Relaxed surfaces of Si9Hf4S4Ta4P3 (P4mm)

Miller indices refer to the conventional cell with roughly a = 4.9 Å, c = 15.7 Å. A slab's termination, or an adsorbate's site, needn't be the most stable one. Unless it was free, the lattice is the bulk crystal's, which may come from another functional.

A (001) slab (4 Hf, 3 P, 4 S, 9 Si and 4 Ta atoms), relaxed in r2SCAN with the first 8 atoms held:
24
Lattice="4.9004 0 0 0 4.9004 0 0 0 28.8983" pbc="T T F"
Ta 0 0 12.594
Ta 2.45 2.45 12.643
P 2.45 0 13.663
P 0 2.45 13.663
Si 0 0 15.217
P 2.45 2.45 15.284
Ta 2.45 0 16.276
Ta 0 2.45 16.276
S 0 0 7.401
S 2.45 2.45 7.405
Hf 2.45 0 8.437
Hf 0 2.45 8.437
Si 1.228 1.228 10.579
Si 3.673 1.228 10.579
Si 1.228 3.673 10.579
Si 3.673 3.673 10.579
Si 1.225 1.225 18.31
Si 3.675 1.225 18.31
Si 1.225 3.675 18.31
Si 3.675 3.675 18.31
Hf 0 0 20.457
Hf 2.45 2.45 20.465
S 2.45 0 21.493
S 0 2.45 21.493

A (101) slab (12 Hf, 9 P, 12 S, 27 Si and 12 Ta atoms), relaxed in r2SCAN with the first 24 atoms held:
72
Lattice="4.9004 0 0 0 16.6189 0 0 0 27.8396" pbc="T T F"
Hf 0 0.649 12.182
Ta 2.45 9.072 12.217
S 2.45 1.542 12.458
P 0 10.047 12.518
Si 1.225 14.842 12.716
Si 3.675 14.842 12.716
Si 1.228 6.746 12.779
Si 3.673 6.746 12.779
S 0 3.435 13.042
P 2.45 11.596 12.996
Hf 2.45 4.322 13.316
Ta 0 12.544 13.289
Ta 0 8.303 14.544
Hf 2.45 16.552 14.526
S 0 0.819 14.799
P 2.45 9.324 14.859
Si 1.228 6.022 15.125
Si 3.673 6.022 15.125
Si 1.225 14.12 15.057
Si 3.675 14.12 15.057
Si 0 10.809 15.318
S 2.45 2.716 15.384
Ta 2.45 11.821 15.63
Hf 0 3.6 15.657
S 2.45 2.924 7.557
Hf 0 2.158 7.77
Ta 2.45 10.554 7.937
Si 1.23 16.32 7.893
Si 3.67 16.32 7.893
Si 1.214 8.252 7.98
Si 3.687 8.252 7.98
P 0 11.346 7.957
S 0 4.921 8.216
P 2.45 13.17 8.319
Hf 2.45 5.714 8.628
Ta 0 13.97 8.683
Hf 2.45 1.422 9.855
Ta 0 9.742 9.983
S 0 2.307 10.188
P 2.45 10.762 10.324
Si 1.225 15.602 10.304
Si 3.675 15.602 10.304
Si 1.232 7.46 10.363
Si 3.668 7.46 10.363
Si 0 12.286 10.642
S 2.45 4.169 10.672
Hf 0 5.021 10.927
Ta 2.45 13.277 10.96
Ta 2.45 7.643 16.872
Hf 0 15.835 16.927
P 0 8.588 17.111
S 2.45 0.081 17.188
Si 1.225 5.288 17.518
Si 3.676 5.288 17.518
Si 1.226 13.382 17.461
Si 3.674 13.382 17.461
P 2.45 10.177 17.562
S 0 1.963 17.66
Ta 0 11.099 17.901
Hf 2.45 2.866 17.987
Ta 0 6.965 19.083
Hf 2.45 15.122 19.231
P 2.45 7.69 19.556
S 0 15.958 19.633
Si 1.232 4.615 19.931
Si 3.669 4.615 19.931
Ta 2.45 10.198 19.945
Si 1.211 12.589 19.872
Si 3.69 12.589 19.872
Hf 0 2.158 20.073
S 2.45 1.388 20.293
Si 0 10.432 20.592

A (112) slab (16 Hf, 12 P, 16 S, 36 Si and 16 Ta atoms), relaxed in r2SCAN with the first 40 atoms held:
96
Lattice="6.9302 0 0 0 17.3263 0 0 0 26.9094" pbc="T T F"
Si 1.732 14.583 11.026
Si 5.198 14.583 11.026
Si 1.729 6.123 11.115
Si 5.201 6.123 11.115
Hf 1.733 3.453 11.84
Hf 5.198 3.453 11.84
Ta 1.733 12.032 11.803
Ta 5.198 12.032 11.803
Ta 0 8.009 11.938
Ta 3.465 7.964 11.918
Hf 0 16.563 11.89
Hf 3.465 16.57 11.893
Si 0 13.89 12.614
Si 3.465 13.89 12.614
Si 0 5.432 12.699
Si 3.465 5.429 12.706
P 0 10.429 12.994
Si 3.465 10.368 12.967
S 0 1.909 13.056
S 3.465 1.912 13.058
P 1.733 8.251 13.933
P 5.198 8.251 13.933
S 1.733 16.726 13.852
S 5.198 16.726 13.852
Si 1.733 13.197 14.202
Si 5.198 13.197 14.202
Si 1.736 4.737 14.291
Si 5.194 4.737 14.291
Hf 1.733 2.067 15.016
Hf 5.198 2.067 15.016
Ta 1.733 10.646 14.979
Ta 5.198 10.646 14.979
Ta 0 6.578 15.094
Ta 3.465 6.623 15.113
Hf 0 15.184 15.069
Hf 3.465 15.177 15.066
Si 0 12.504 15.79
Si 3.465 12.504 15.79
Si 0 4.043 15.882
Si 3.465 4.046 15.875
S 1.73 2.3 7.429
S 5.2 2.3 7.429
Si 1.752 15.908 7.713
Si 5.178 15.908 7.713
Si 1.724 7.376 7.841
Si 5.206 7.376 7.841
P 1.669 10.995 7.918
P 5.261 10.995 7.918
Hf 0 0.772 8.619
Hf 3.465 0.805 8.626
Hf 1.74 4.71 8.723
Hf 5.19 4.71 8.723
Ta 1.841 13.419 8.749
Ta 5.089 13.419 8.749
Ta 0 9.273 8.844
Ta 3.465 9.343 8.878
Si 0 15.3 9.322
Si 0 6.733 9.431
Si 3.465 6.767 9.422
Si 3.465 15.393 9.357
Si 0 11.787 9.668
P 3.465 11.786 9.841
S 0 3.273 9.917
S 3.465 3.274 9.926
S 1.728 0.776 10.622
S 5.202 0.776 10.622
P 1.741 9.607 10.795
P 5.189 9.607 10.795
Si 0 9.011 16.127
P 3.465 9.073 16.16
S 0 0.531 16.288
S 3.465 0.539 16.292
S 1.734 15.366 16.984
S 5.196 15.366 16.984
P 1.734 6.861 17.163
P 5.196 6.861 17.163
Si 1.729 11.884 17.477
Si 5.201 11.884 17.477
Si 1.711 3.274 17.571
Si 5.219 3.274 17.571
Ta 3.465 5.151 18.135
Ta 1.725 9.351 18.067
Ta 5.205 9.351 18.067
Ta 0 5.242 18.151
Hf 0 13.924 18.173
Hf 3.465 13.938 18.192
Hf 1.726 0.514 18.287
Hf 5.204 0.514 18.287
Si 3.465 7.557 18.949
P 0 7.688 19.053
Si 3.465 11.248 19.066
Si 0 11.276 19.078
Si 0 2.722 19.207
Si 3.465 2.725 19.181
S 0 16.335 19.482
S 3.465 16.329 19.486

A (102) slab (12 Hf, 9 P, 12 S, 27 Si and 12 Ta atoms), relaxed in r2SCAN with the first 32 atoms held:
72
Lattice="4.9004 0 0 0 18.6609 0 0 0 28.5528" pbc="T T F"
Ta 0 10.528 12.107
Si 1.225 12.897 12.13
Si 3.675 12.897 12.13
Hf 0 1.276 12.156
Si 1.228 3.754 12.249
Si 3.673 3.754 12.249
Hf 0 15.379 12.222
Ta 0 6.107 12.258
S 2.45 16.174 12.713
P 2.45 7.017 12.82
Si 0 8.34 13.636
S 0 17.86 13.753
Ta 2.45 9.241 14.192
Si 1.225 11.61 14.215
Si 3.675 11.61 14.215
Hf 2.45 18.65 14.241
Si 1.228 2.47 14.329
Si 3.673 2.47 14.329
Hf 2.45 14.098 14.311
Ta 2.45 4.863 14.369
S 0 14.887 14.798
P 0 5.73 14.905
P 2.45 7.11 15.756
S 2.45 16.576 15.84
Ta 0 7.954 16.277
Si 1.225 10.323 16.3
Si 3.675 10.323 16.3
Hf 0 17.363 16.326
Si 1.228 1.18 16.419
Si 3.673 1.18 16.419
Ta 0 3.534 16.429
Hf 0 12.805 16.392
S 2.45 3.215 7.496
Si 1.234 6.56 8.012
Si 3.667 6.56 8.012
Hf 0 3.989 8.056
P 2.45 9.408 8.541
Ta 0 8.785 8.605
S 0 1.852 9.518
Si 0 11.62 9.502
Si 1.214 14.107 9.902
Si 3.687 14.107 9.902
Hf 2.45 2.653 10.004
Si 1.228 5.138 10.118
Si 3.672 5.138 10.118
Ta 2.45 11.672 10.137
Ta 2.45 7.461 10.33
Hf 2.45 16.476 10.299
S 0 17.211 10.304
P 0 8.235 10.914
S 2.45 0.484 11.523
P 2.45 9.696 11.666
P 2.45 4.473 16.918
S 2.45 13.615 17.001
Si 0 5.765 17.808
Ta 2.45 6.645 18.319
S 0 15.549 18.252
Hf 2.45 16.293 18.253
Ta 2.45 2.464 18.409
Si 1.221 8.971 18.429
Si 3.679 8.971 18.429
Hf 2.45 11.474 18.522
Si 1.218 0.009 18.634
Si 3.682 0.009 18.634
P 0 3.196 18.915
S 0 12.287 19.003
P 2.45 4.669 20.128
Ta 0 5.415 20.26
Hf 0 10.199 20.478
Si 1.238 7.674 20.565
Si 3.662 7.674 20.565
S 2.45 10.987 21.031

A (203) slab (20 Hf, 15 P, 20 S, 45 Si and 20 Ta atoms), relaxed in r2SCAN with the first 48 atoms held:
120
Lattice="4.9004 0 0 0 34.9974 0 0 0 27.6437" pbc="T T F"
Ta 2.45 6.215 11.947
Ta 0 23.669 11.926
S 0 0.518 12.01
S 2.45 18.02 12.012
Si 1.228 3.834 12.192
Si 3.673 3.834 12.192
Si 1.228 21.331 12.197
Si 3.673 21.331 12.197
Hf 2.45 1.36 12.4
P 0 7.14 12.375
Hf 0 18.859 12.4
P 2.45 24.639 12.375
Hf 0 14.342 13.009
Si 0 26.049 13.028
Hf 2.45 31.847 13.012
P 2.45 8.611 13.056
Si 1.225 11.866 13.213
Si 3.675 11.866 13.213
Si 1.225 29.365 13.213
Si 3.675 29.365 13.213
S 2.45 15.189 13.401
S 0 32.688 13.401
Ta 0 9.512 13.473
Ta 2.45 27.01 13.473
Ta 0 5.141 14.15
S 0 16.988 14.234
Ta 2.45 22.684 14.171
S 2.45 34.489 14.235
Si 1.228 2.803 14.421
Si 3.673 2.803 14.421
Si 1.228 20.304 14.416
Si 3.673 20.304 14.416
Hf 0 0.331 14.624
P 2.45 6.111 14.599
Hf 2.45 17.83 14.624
P 0 23.609 14.599
Hf 2.45 13.319 15.235
Hf 0 30.811 15.232
Si 0 7.521 15.252
P 2.45 25.081 15.28
Si 1.225 10.837 15.437
Si 3.675 10.837 15.437
Si 1.225 28.336 15.436
Si 3.675 28.336 15.436
S 0 14.16 15.625
S 2.45 31.659 15.625
Ta 2.45 8.482 15.697
Ta 0 25.981 15.697
S 0 2.638 7.586
Si 1.215 6.021 7.661
Si 3.686 6.021 7.661
Ta 2.45 8.302 7.919
Hf 2.45 3.482 8.038
P 0 9.073 8.051
P 2.45 10.841 8.631
Si 1.232 14.006 8.642
Si 3.668 14.006 8.642
S 2.45 17.242 8.747
Hf 0 16.453 8.853
Ta 0 11.578 9.096
S 2.45 1.573 9.748
S 0 19.098 9.685
Ta 0 7.218 9.839
Si 1.231 4.917 9.925
Si 3.669 4.917 9.925
Si 1.218 22.378 9.859
Si 3.682 22.378 9.859
Ta 2.45 24.679 9.979
Hf 0 2.439 10.146
P 0 25.477 10.056
Hf 2.45 19.818 10.201
P 2.45 8.157 10.31
Si 0 9.654 10.81
Hf 2.45 15.436 10.815
Si 1.225 12.96 10.928
Si 3.676 12.96 10.928
P 2.45 27.197 10.866
Si 1.23 30.324 10.874
Si 3.67 30.324 10.874
S 2.45 33.473 10.917
Hf 0 32.727 10.978
Ta 2.45 10.567 11.258
S 0 16.265 11.272
Ta 0 27.933 11.323
Ta 0 21.753 16.273
Ta 2.45 4.159 16.369
S 0 33.43 16.372
Si 1.224 1.74 16.691
Si 3.676 1.74 16.691
P 0 5.048 16.729
S 2.45 16.215 16.733
Hf 0 16.964 16.655
Si 1.231 19.367 16.751
Si 3.669 19.367 16.751
P 2.45 22.437 16.845
Hf 2.45 34.277 16.824
P 2.45 6.571 17.374
Hf 2.45 29.846 17.445
Hf 0 12.206 17.507
Si 1.226 9.722 17.691
Si 3.675 9.722 17.691
Ta 2.45 24.865 17.651
Ta 0 7.414 17.837
Si 1.21 27.252 17.769
Si 3.69 27.252 17.769
S 2.45 13.077 17.911
S 0 30.595 17.961
Si 0 25.059 18.337
Ta 0 3.187 18.47
Hf 0 33.288 18.79
S 2.45 32.49 18.9
Si 1.233 0.74 18.987
Si 3.667 0.74 18.987
P 2.45 3.809 19.035
Hf 2.45 11.134 19.616
Ta 2.45 6.225 19.733
Si 1.209 8.606 19.987
Si 3.691 8.606 19.987
S 0 11.989 20.061
Si 0 6.392 20.418

A (203) slab (20 Hf, 15 P, 20 S, 45 Si and 20 Ta atoms), relaxed in r2SCAN with the first 48 atoms held:
120
Lattice="4.9004 0 0 0 34.9974 0 0 0 27.6644" pbc="T T F"
Ta 0 7.199 11.947
S 2.45 1.55 12.032
S 0 19.046 12.031
Ta 2.45 24.743 11.968
Si 1.228 4.861 12.218
Si 3.673 4.861 12.218
Si 1.228 22.362 12.213
Si 3.673 22.362 12.213
Hf 0 2.39 12.421
P 2.45 8.169 12.396
Hf 2.45 19.888 12.421
P 0 25.668 12.396
Si 0 9.58 13.049
Hf 2.45 15.377 13.033
Hf 0 32.87 13.03
P 2.45 27.139 13.077
Si 1.225 12.895 13.234
Si 3.675 12.895 13.234
Si 1.225 30.394 13.234
Si 3.675 30.394 13.234
S 0 16.218 13.422
S 2.45 33.717 13.422
Ta 2.45 10.541 13.494
Ta 0 28.039 13.494
Ta 2.45 6.215 14.191
Ta 0 23.669 14.171
S 0 0.518 14.254
S 2.45 18.02 14.256
Si 1.228 3.834 14.436
Si 3.673 3.834 14.436
Si 1.228 21.331 14.441
Si 3.673 21.331 14.441
Hf 2.45 1.36 14.644
P 0 7.14 14.62
Hf 0 18.859 14.644
P 2.45 24.639 14.62
P 2.45 8.611 15.301
Hf 0 14.342 15.253
Si 0 26.049 15.273
Hf 2.45 31.847 15.256
Si 1.225 11.866 15.457
Si 3.675 11.866 15.457
Si 1.225 29.365 15.457
Si 3.675 29.365 15.457
S 2.45 15.189 15.646
S 0 32.688 15.646
Ta 0 9.512 15.717
Ta 2.45 27.01 15.717
S 2.45 3.746 7.584
Si 1.233 7.14 7.684
Si 3.667 7.14 7.684
P 2.45 10.046 7.87
Hf 0 4.588 8.038
Ta 0 9.42 8.001
Si 0 12.382 8.548
Si 1.215 14.955 8.65
Si 3.685 14.955 8.65
S 0 18.176 8.743
Hf 2.45 17.411 8.847
Ta 2.45 12.519 9.158
S 0 2.635 9.749
S 2.45 20.11 9.689
Si 1.23 5.981 9.941
Si 3.671 5.981 9.941
Ta 2.45 8.32 9.872
Si 1.234 23.441 9.87
Si 3.666 23.441 9.87
P 2.45 26.419 9.938
Ta 0 25.712 10.032
Hf 2.45 3.495 10.145
Hf 0 20.868 10.218
P 0 9.164 10.364
Hf 0 16.408 10.824
Si 0 28.739 10.775
P 2.45 10.718 10.916
Si 1.215 31.323 10.886
Si 3.685 31.323 10.886
S 0 34.464 10.91
Si 1.226 13.964 10.976
Si 3.674 13.964 10.976
Hf 2.45 33.726 10.989
Ta 0 11.593 11.272
S 2.45 17.262 11.265
Ta 2.45 28.939 11.364
Ta 0 5.154 16.308
Ta 2.45 22.839 16.305
S 2.45 34.488 16.409
Si 1.224 2.792 16.719
Si 3.676 2.792 16.719
Hf 2.45 18.023 16.687
P 0 23.641 16.704
P 2.45 6.127 16.762
S 0 17.281 16.766
Si 1.217 20.428 16.785
Si 3.683 20.428 16.785
Hf 0 0.333 16.859
Si 0 7.497 17.49
Hf 2.45 13.277 17.506
Hf 0 30.887 17.452
Si 1.223 10.777 17.729
Si 3.678 10.777 17.729
P 2.45 25.298 17.762
Ta 0 26.037 17.756
Si 1.235 28.338 17.763
Si 3.665 28.338 17.763
Ta 2.45 8.448 17.901
S 0 14.147 17.896
S 2.45 31.647 17.971
Ta 2.45 4.313 18.492
P 0 5.137 18.84
Hf 2.45 34.369 18.829
S 0 33.579 18.94
Si 1.218 1.836 19.018
Si 3.682 1.836 19.018
Hf 0 12.246 19.611
P 2.45 6.701 19.949
Ta 0 7.463 19.971
Si 1.238 9.745 20.002
Si 3.662 9.745 20.002
S 2.45 13.099 20.059

A (201) slab (20 Hf, 15 P, 20 S, 45 Si and 20 Ta atoms), relaxed in r2SCAN with the first 42 atoms held:
120
Lattice="4.9004 0 0 0 32.1359 0 0 0 26.7676" pbc="T T F"
S 2.45 2.342 11.264
S 0 18.41 11.264
S 0 4.301 11.566
S 2.45 20.372 11.567
Hf 2.45 5.218 11.708
Hf 0 21.286 11.708
Si 1.225 15.164 12.003
Si 3.675 15.164 12.003
Si 1.225 31.232 12.003
Si 3.675 31.232 12.003
Ta 0 9.335 12.343
Ta 2.45 25.451 12.351
P 2.45 10.391 12.506
P 0 26.459 12.506
Si 0 11.927 12.743
P 2.45 28.061 12.753
Ta 2.45 12.974 12.905
Ta 0 29.042 12.905
Si 1.228 23.232 13.245
Si 3.673 23.232 13.245
Si 1.228 7.163 13.25
Si 3.673 7.163 13.25
Hf 2.45 1.052 13.544
Hf 0 17.113 13.543
S 0 1.968 13.686
S 2.45 18.036 13.686
S 2.45 3.93 13.988
S 0 19.995 13.988
Hf 0 4.844 14.129
Hf 2.45 20.912 14.129
Si 1.225 14.791 14.424
Si 3.675 14.791 14.424
Si 1.225 30.859 14.425
Si 3.675 30.859 14.425
Ta 2.45 9.01 14.772
Ta 0 25.029 14.765
P 0 10.018 14.928
P 2.45 26.085 14.928
P 2.45 11.62 15.175
Si 0 27.622 15.165
Ta 0 12.6 15.326
Ta 2.45 28.668 15.326
P 0 26.404 7.279
P 2.45 10.75 7.422
Si 0 13.532 7.783
P 2.45 28.988 7.795
Ta 2.45 26.394 7.872
Ta 0 10.688 7.986
Ta 0 28.668 8.134
Si 1.227 8.135 8.268
Si 3.673 8.135 8.268
Ta 2.45 13.113 8.322
Si 1.224 23.995 8.298
Si 3.677 23.995 8.298
S 0 2.597 8.619
S 2.45 18.649 8.6
Hf 2.45 1.857 8.91
Hf 0 17.92 8.908
S 2.45 4.764 9.015
S 0 20.749 9.016
Hf 0 5.654 9.277
Si 1.223 15.447 9.333
Si 3.678 15.447 9.333
Hf 2.45 21.611 9.307
Si 1.223 31.596 9.447
Si 3.677 31.596 9.447
Ta 2.45 9.836 10.008
Ta 0 25.786 9.953
P 2.45 26.831 10.228
P 0 10.786 10.334
P 2.45 12.363 10.525
Ta 0 13.34 10.539
Si 0 28.36 10.496
Ta 2.45 29.396 10.522
Si 1.228 7.579 10.748
Si 3.673 7.579 10.748
Si 1.233 23.599 10.772
Si 3.668 23.599 10.772
Hf 0 1.424 11.113
Hf 2.45 17.466 11.081
Si 1.224 6.793 15.734
Si 3.677 6.793 15.734
Si 1.224 22.849 15.742
Si 3.677 22.849 15.742
Hf 0 0.719 16.005
Hf 2.45 16.785 16.01
S 2.45 1.62 16.141
S 0 17.686 16.156
S 0 3.532 16.341
S 2.45 19.604 16.355
Hf 2.45 4.455 16.554
Hf 0 20.513 16.56
Si 1.226 14.432 16.862
Si 3.675 14.432 16.862
Si 1.223 30.499 16.906
Si 3.677 30.499 16.906
Ta 0 8.682 17.067
Ta 2.45 24.756 17.061
P 2.45 9.525 17.34
P 0 25.686 17.252
Ta 2.45 12.187 17.586
P 2.45 27.358 17.622
Ta 0 28.282 17.666
Si 0 11.865 18.138
Si 1.234 6.479 18.219
Si 3.667 6.479 18.219
Si 1.22 22.544 18.23
Si 3.68 22.544 18.23
Hf 2.45 0.371 18.378
Hf 0 16.356 18.364
S 0 1.262 18.65
Hf 0 4.052 18.712
S 2.45 17.257 18.655
Hf 2.45 20.127 18.722
S 2.45 3.337 19.046
S 0 19.404 19.047
Si 1.228 13.937 19.268
Si 3.672 13.937 19.268
Si 1.228 30.102 19.29
Si 3.672 30.102 19.29

A (201) slab (20 Hf, 15 P, 20 S, 45 Si and 20 Ta atoms), relaxed in r2SCAN with the first 44 atoms held:
120
Lattice="4.9004 0 0 0 32.1359 0 0 0 27.1075" pbc="T T F"
Hf 2.45 1.052 11.463
Hf 0 17.113 11.462
S 0 1.968 11.604
S 2.45 18.036 11.604
S 2.45 3.93 11.907
S 0 19.995 11.906
Hf 0 4.844 12.048
Hf 2.45 20.912 12.048
Si 1.225 14.791 12.343
Si 3.675 14.791 12.343
Si 1.225 30.859 12.343
Si 3.675 30.859 12.343
Ta 2.45 9.01 12.691
Ta 0 25.029 12.683
P 0 10.018 12.846
P 2.45 26.085 12.846
P 2.45 11.62 13.093
Si 0 27.622 13.083
Ta 0 12.6 13.245
Ta 2.45 28.668 13.245
Si 1.228 6.79 13.585
Si 3.673 6.79 13.585
Si 1.228 22.857 13.59
Si 3.673 22.857 13.59
Hf 0 0.672 13.883
Hf 2.45 16.746 13.884
S 2.45 1.595 14.026
S 0 17.663 14.026
S 0 3.553 14.328
S 2.45 19.625 14.328
Hf 2.45 4.471 14.469
Hf 0 20.539 14.469
Si 1.225 14.417 14.765
Si 3.675 14.417 14.765
Si 1.225 30.485 14.764
Si 3.675 30.485 14.764
Ta 0 8.587 15.105
Ta 2.45 24.704 15.112
P 2.45 9.644 15.268
P 0 25.712 15.268
Si 0 11.18 15.505
P 2.45 27.314 15.515
Ta 2.45 12.227 15.666
Ta 0 28.295 15.666
Si 1.236 31.335 7.428
Si 3.664 31.335 7.428
P 0 9.949 7.621
P 2.45 26.584 7.845
Si 0 29.191 8.004
P 2.45 12.536 8.134
Ta 2.45 9.941 8.211
Ta 0 26.542 8.325
Ta 0 12.215 8.469
Si 1.223 7.543 8.641
Si 3.677 7.543 8.641
Si 1.226 23.816 8.613
Si 3.674 23.816 8.613
Ta 2.45 29.058 8.627
S 2.45 2.257 9.039
S 0 18.295 8.967
Hf 0 1.31 9.085
Hf 2.45 17.556 9.253
S 0 4.292 9.374
S 2.45 20.45 9.354
Hf 0 21.343 9.608
Hf 2.45 5.147 9.653
Si 1.226 15.158 9.789
Si 3.674 15.158 9.789
Si 1.233 31.182 9.901
Si 3.667 31.182 9.901
Ta 0 9.341 10.293
Ta 2.45 25.508 10.365
P 2.45 10.386 10.565
P 0 26.462 10.656
Si 0 11.916 10.833
P 2.45 28.045 10.823
Ta 0 29.018 10.846
Ta 2.45 12.953 10.858
Si 1.234 7.154 11.113
Si 3.667 7.154 11.113
Si 1.227 23.265 11.086
Si 3.673 23.265 11.086
Si 1.225 6.415 16.08
Si 3.675 6.415 16.08
Si 1.223 22.491 16.074
Si 3.678 22.491 16.074
Hf 0 16.383 16.3
Hf 2.45 0.343 16.355
S 2.45 17.334 16.427
S 0 1.242 16.498
S 2.45 3.166 16.698
S 0 19.22 16.7
Hf 0 4.083 16.9
Hf 2.45 20.17 16.89
Si 1.225 30.125 17.201
Si 3.675 30.125 17.201
Si 1.237 14.053 17.335
Si 3.663 14.053 17.335
Ta 2.45 8.342 17.409
Ta 0 24.379 17.406
P 0 9.243 17.587
P 2.45 25.223 17.677
Ta 0 11.806 17.916
Ta 2.45 27.889 17.925
P 2.45 11.002 18.054
Si 0 27.563 18.497
Si 1.219 6.116 18.559
Si 3.681 6.116 18.559
Hf 2.45 16.207 18.552
Si 1.237 22.171 18.562
Si 3.663 22.171 18.562
Hf 0 32.044 18.706
S 2.45 0.822 19.001
S 0 16.841 19.037
Hf 2.45 3.701 19.063
Hf 0 19.777 19.054
S 0 2.984 19.392
S 2.45 19.012 19.373
Si 1.231 29.631 19.613
Si 3.67 29.631 19.613

A (100) slab (12 Hf, 9 P, 12 S, 27 Si and 12 Ta atoms), relaxed in r2SCAN with the first 24 atoms held:
72
Lattice="4.9004 0 0 0 15.88 0 0 0 28.4761" pbc="T T F"
Si 1.225 0.031 12.4
Si 3.675 0.031 12.4
Si 1.228 8.193 12.403
Si 3.673 8.193 12.403
Hf 2.45 2.199 13.626
S 0 3.126 13.626
S 2.45 5.111 13.626
Hf 0 6.036 13.626
Ta 2.45 10.251 13.626
P 0 11.27 13.626
P 2.45 12.892 13.626
Ta 0 13.883 13.626
Si 1.228 8.193 14.848
Si 3.673 8.193 14.848
Si 1.225 0.031 14.851
Si 3.675 0.031 14.851
Hf 0 2.192 16.076
S 2.45 3.126 16.076
S 0 5.108 16.076
Hf 2.45 6.036 16.076
Ta 0 10.201 16.076
P 2.45 11.27 16.076
Si 0 12.824 16.076
Ta 2.45 13.883 16.076
Si 1.226 0.057 7.469
Si 3.674 0.057 7.469
Si 1.229 8.369 7.507
Si 3.671 8.369 7.507
S 0 3.204 8.597
S 2.45 5.148 8.576
P 2.45 12.987 8.692
Hf 2.45 2.308 8.755
Hf 0 6.043 8.756
Ta 0 13.916 8.805
Ta 2.45 10.355 8.945
P 0 11.297 8.963
Si 1.224 0.088 9.892
Si 3.676 0.088 9.892
Si 1.229 8.208 9.917
Si 3.671 8.208 9.917
Hf 0 2.266 11.135
Hf 2.45 5.998 11.127
Si 0 12.832 11.148
S 2.45 3.158 11.168
S 0 5.113 11.161
Ta 2.45 13.905 11.176
Ta 0 10.203 11.256
P 2.45 11.309 11.27
Si 1.233 0.023 17.381
Si 3.668 0.023 17.381
Si 1.227 8.209 17.397
Si 3.673 8.209 17.397
P 0 11.295 18.328
P 2.45 12.886 18.354
S 0 3.146 18.523
S 2.45 5.065 18.521
Ta 2.45 10.284 18.508
Ta 0 13.871 18.506
Hf 2.45 2.174 18.576
Hf 0 6.071 18.56
Si 1.216 8.286 19.963
Si 3.684 8.286 19.963
Si 1.222 15.805 20.016
Si 3.678 15.805 20.016
Ta 2.45 13.419 20.645
Ta 0 11.14 20.657
Hf 0 2.319 20.781
Hf 2.45 5.968 20.766
S 2.45 2.987 21.21
S 0 5.249 21.187
P 2.45 10.954 21.182
Si 0 13.726 21.257

A (111) slab (16 Hf, 12 P, 16 S, 36 Si and 16 Ta atoms), relaxed in r2SCAN with the first 36 atoms held:
96
Lattice="6.9302 0 0 3.4651 16.2537 0 0 0 28.4944" pbc="T T F"
P 3.465 11.118 11.887
Si 6.93 11.052 11.873
Hf 1.733 4.05 12.118
Hf 5.198 4.05 12.118
Si 5.198 14.068 12.531
Si 8.663 14.068 12.531
Si 3.465 6.159 12.574
Si 6.93 6.157 12.582
Hf 3.465 16.186 12.993
Hf 6.93 16.179 12.991
P 5.198 9.164 13.234
P 8.663 9.164 13.234
S 3.465 2.774 13.613
S 6.93 2.777 13.614
Ta 5.198 11.718 13.791
Ta 8.663 11.718 13.791
Si 3.465 13.698 14.224
Si 6.93 13.698 14.223
Si 1.729 5.789 14.271
Si 5.201 5.789 14.271
Ta 3.465 7.75 14.699
Ta 6.93 7.799 14.709
S 1.733 0.468 14.883
S 5.198 0.468 14.883
Si 3.465 10.314 15.258
P 6.93 10.379 15.272
Hf 1.733 3.311 15.504
Hf 5.198 3.311 15.504
Si 5.198 13.329 15.916
Si 8.663 13.329 15.916
Si 3.465 5.418 15.967
Si 6.93 5.42 15.96
Hf 3.465 15.44 16.377
Hf 6.93 15.447 16.378
P 5.198 8.426 16.62
P 8.663 8.426 16.62
Si 1.727 7.167 7.468
Si 5.203 7.167 7.468
S 1.732 2.092 7.983
S 5.198 2.092 7.983
Ta 3.465 9.054 8.177
Ta 6.93 9.125 8.21
Si 3.465 11.515 8.641
P 6.93 11.585 8.725
Hf 1.72 4.61 8.791
Hf 5.21 4.61 8.791
Si 5.182 14.846 9.026
Si 8.679 14.846 9.026
Si 3.465 6.737 9.127
Si 6.93 6.766 9.116
Hf 3.465 0.837 9.49
Hf 6.93 0.829 9.487
P 5.185 9.914 9.851
P 8.676 9.914 9.851
S 3.465 3.498 10.283
S 6.93 3.495 10.29
Ta 5.194 12.48 10.419
Ta 8.666 12.48 10.419
Si 3.465 14.53 10.728
Si 6.93 14.53 10.701
Si 1.738 6.499 10.865
Si 5.192 6.499 10.865
Ta 3.465 8.483 11.337
Ta 6.93 8.451 11.311
S 1.732 1.217 11.455
S 5.198 1.217 11.455
S 3.465 2.022 17.043
S 6.93 2.021 17.044
Ta 5.203 11.027 17.183
Ta 8.657 11.027 17.183
Si 3.465 12.992 17.631
Si 6.93 12.986 17.631
Si 1.746 4.962 17.785
Si 5.184 4.962 17.785
Ta 6.93 6.986 18.072
Ta 3.465 7.07 18.066
S 5.2 15.992 18.213
S 8.661 15.992 18.213
P 3.465 9.627 18.606
Si 6.93 9.544 18.683
Hf 1.736 2.407 19.01
Hf 5.194 2.407 19.01
Si 5.194 12.724 19.383
Si 8.666 12.724 19.383
Si 3.465 4.649 19.479
Si 6.93 4.636 19.463
Hf 3.465 14.89 19.707
Hf 6.93 14.864 19.709
P 5.263 7.954 19.755
P 8.597 7.954 19.755
Ta 5.127 10.379 20.314
Ta 8.734 10.379 20.314
S 3.465 1.136 20.512
S 6.93 1.149 20.517
Si 6.93 12.275 21.022
Si 3.465 12.362 21.038
